Relaxed crystal structures

Sc5Ge4 (P41212), relaxed in r2SCAN:
{"group": "P4_12_12", "cell": {"a": 7.343, "c": 13.147}, "sites": [["Sc", "4a", 0.1691, 0.1691, 0], ["Sc", "8b", 0.0061, 0.3493, 0.218], ["Sc", "8b", 0.0003, 0.8379, 0.1211], ["Ge", "8b", 0.0317, 0.2998, 0.8182], ["Ge", "8b", 0.1365, 0.8016, 0.9177]]}

Ta5Ge4 (I4/m), relaxed in r2SCAN:
{"group": "I4/m", "cell": {"a": 9.978, "c": 3.382}, "sites": [["Ta", "2a", 0, 0, 0], ["Ta", "8h", 0.3092, 0.3668, 0], ["Ge", "8h", 0.0479, 0.2867, 0]]}

Ta5As4 (I4/m), relaxed in r2SCAN:
{"group": "I4/m", "cell": {"a": 9.837, "c": 3.446}, "sites": [["Ta", "2a", 0, 0, 0], ["Ta", "8h", 0.3054, 0.3686, 0], ["As", "8h", 0.0526, 0.2826, 0]]}

Pt5Ge4 (I4/m), relaxed in PBEsol:
{"group": "I4/m", "cell": {"a": 9.414, "c": 3.546}, "sites": [["Pt", "2a", 0, 0, 0], ["Pt", "8h", 0.2736, 0.3744, 0], ["Ge", "8h", 0.045, 0.2703, 0]]}

Zr5Ge4 (R3), relaxed in r2SCAN:
{"group": "R3", "cell": {"a": 11.525, "c": 14.328}, "sites": [["Zr", "3a", 0, 0, 0.32], ["Zr", "3a", 0, 0, 0.576], ["Zr", "3a", 0, 0, 0.8235], ["Zr", "9b", 0.7808, 0.0683, 0.6522], ["Zr", "9b", 0.4691, 0.4007, 0.4784], ["Zr", "9b", 0.622, 0.7456, 0.5664], ["Zr", "9b", 0.286, 0.0727, 0.4006], ["Ge", "9b", 0.1718, 0.9544, 0.2199], ["Ge", "9b", 0.824, 0.5395, 0.2934], ["Ge", "9b", 0.1688, 0.9575, 0.7165], ["Ge", "9b", 0.1682, 0.2075, 0.4652]]}

Zr5Ge4 (P4/m), relaxed in r2SCAN:
{"group": "P4/m", "cell": {"a": 7.104, "c": 3.74}, "sites": [["Zr", "1a", 0, 0, 0], ["Zr", "4k", 0.1761, 0.6729, 0.5], ["Ge", "4j", 0.3744, 0.8737, 0]]}

Rh5Ge4 (R3), relaxed in PBEsol:
{"group": "R3", "cell": {"a": 10.969, "c": 11.395}, "sites": [["Rh", "3a", 0, 0, 0.32], ["Rh", "3a", 0, 0, 0.5832], ["Rh", "3a", 0, 0, 0.8478], ["Rh", "9b", 0.7621, 0.0291, 0.654], ["Rh", "9b", 0.4951, 0.4241, 0.4991], ["Rh", "9b", 0.6045, 0.7112, 0.5975], ["Rh", "9b", 0.2725, 0.1216, 0.4221], ["Ge", "9b", 0.16, 0.9346, 0.2381], ["Ge", "9b", 0.8327, 0.5294, 0.3074], ["Ge", "9b", 0.1722, 0.9777, 0.7252], ["Ge", "9b", 0.1322, 0.2268, 0.469]]}

Pd5Ge4 (R-3), relaxed in r2SCAN:
{"group": "R-3", "cell": {"a": 11.588, "c": 10.984}, "sites": [["Pd", "3b", 0, 0, 0.5], ["Pd", "6c", 0, 0, 0.2354], ["Pd", "18f", -0.0247, 0.2162, 0.397], ["Pd", "18f", 0.0249, 0.786, 0.0991], ["Ge", "18f", -0.0241, 0.1853, 0.6437], ["Ge", "18f", 0.0258, 0.8133, 0.8578]]}

Zr5Ge4 (P1), relaxed in r2SCAN:
{"group": "P1", "cell": {"a": 7.077, "b": 10.885, "c": 7.18, "alpha": 89.85, "beta": 90.05, "gamma": 103.66}, "sites": [["Zr", "1a", 0.718, 0.16, 0.83], ["Zr", "1a", 0.2169, 0.1616, 0.6742], ["Zr", "1a", 0.0449, 0.1278, 0.1781], ["Zr", "1a", 0.5472, 0.1281, 0.3233], ["Zr", "1a", 0.301, 0.842, 0.1785], ["Zr", "1a", 0.8208, 0.8413, 0.3315], ["Zr", "1a", 0.976, 0.8792, 0.8226], ["Zr", "1a", 0.4693, 0.8775, 0.6763], ["Zr", "1a", 0.8396, 0.5038, 0.8231], ["Zr", "1a", 0.3364, 0.5044, 0.6688], ["Zr", "1a", 0.1835, 0.5059, 0.1721], ["Zr", "1a", 0.6878, 0.5058, 0.3281], ["Zr", "1a", 0.4514, 0.3311, 0.0012], ["Zr", "1a", 0.9476, 0.3216, 0.4992], ["Zr", "1a", 0.5705, 0.6749, -0.0002], ["Ge", "1a", 0.3378, 0.0559, 0.9712], ["Ge", "1a", 0.8353, 0.0539, 0.5324], ["Ge", "1a", 0.6835, 0.9471, 0.0354], ["Ge", "1a", 0.1911, 0.9586, 0.4636], ["Ge", "1a", 0.316, 0.3225, 0.3639], ["Ge", "1a", 0.8158, 0.322, 0.1357], ["Ge", "1a", 0.0759, 0.3291, 0.879], ["Ge", "1a", 0.5754, 0.3277, 0.6224], ["Ge", "1a", 0.7075, 0.6873, 0.6326], ["Ge", "1a", 0.201, 0.6866, 0.8569], ["Ge", "1a", 0.9493, 0.6795, 0.1126], ["Ge", "1a", 0.4477, 0.6802, 0.3823]]}

Nb5Ge4 (P1), relaxed in r2SCAN:
{"group": "P1", "cell": {"a": 6.726, "b": 10.377, "c": 6.81, "alpha": 90.37, "beta": 89.84, "gamma": 103.08}, "sites": [["Nb", "1a", 0.718, 0.16, 0.83], ["Nb", "1a", 0.2227, 0.1569, 0.6705], ["Nb", "1a", 0.0323, 0.1173, 0.1767], ["Nb", "1a", 0.5312, 0.1186, 0.3357], ["Nb", "1a", 0.3002, 0.8396, 0.1672], ["Nb", "1a", 0.7988, 0.8371, 0.3268], ["Nb", "1a", 0.9845, 0.8835, 0.8348], ["Nb", "1a", 0.4882, 0.8838, 0.681], ["Nb", "1a", 0.8391, 0.5002, 0.8388], ["Nb", "1a", 0.344, 0.5001, 0.6726], ["Nb", "1a", 0.1877, 0.5029, 0.1623], ["Nb", "1a", 0.6764, 0.5023, 0.3339], ["Nb", "1a", 0.4536, 0.3289, -0.0028], ["Nb", "1a", 0.95, 0.3168, 0.5065], ["Nb", "1a", 0.568, 0.6754, 0.0043], ["Ge", "1a", 0.3414, 0.0521, 0.9722], ["Ge", "1a", 0.8417, 0.0469, 0.534], ["Ge", "1a", 0.6783, 0.9508, 0.0385], ["Ge", "1a", 0.1746, 0.9349, 0.4754], ["Ge", "1a", 0.3116, 0.3173, 0.3586], ["Ge", "1a", 0.814, 0.3172, 0.1477], ["Ge", "1a", 0.0788, 0.3258, 0.8783], ["Ge", "1a", 0.5813, 0.3275, 0.6219], ["Ge", "1a", 0.7282, 0.6826, 0.6335], ["Ge", "1a", 0.1945, 0.686, 0.8333], ["Ge", "1a", 0.9502, 0.671, 0.1355], ["Ge", "1a", 0.4233, 0.6768, 0.3932]]}
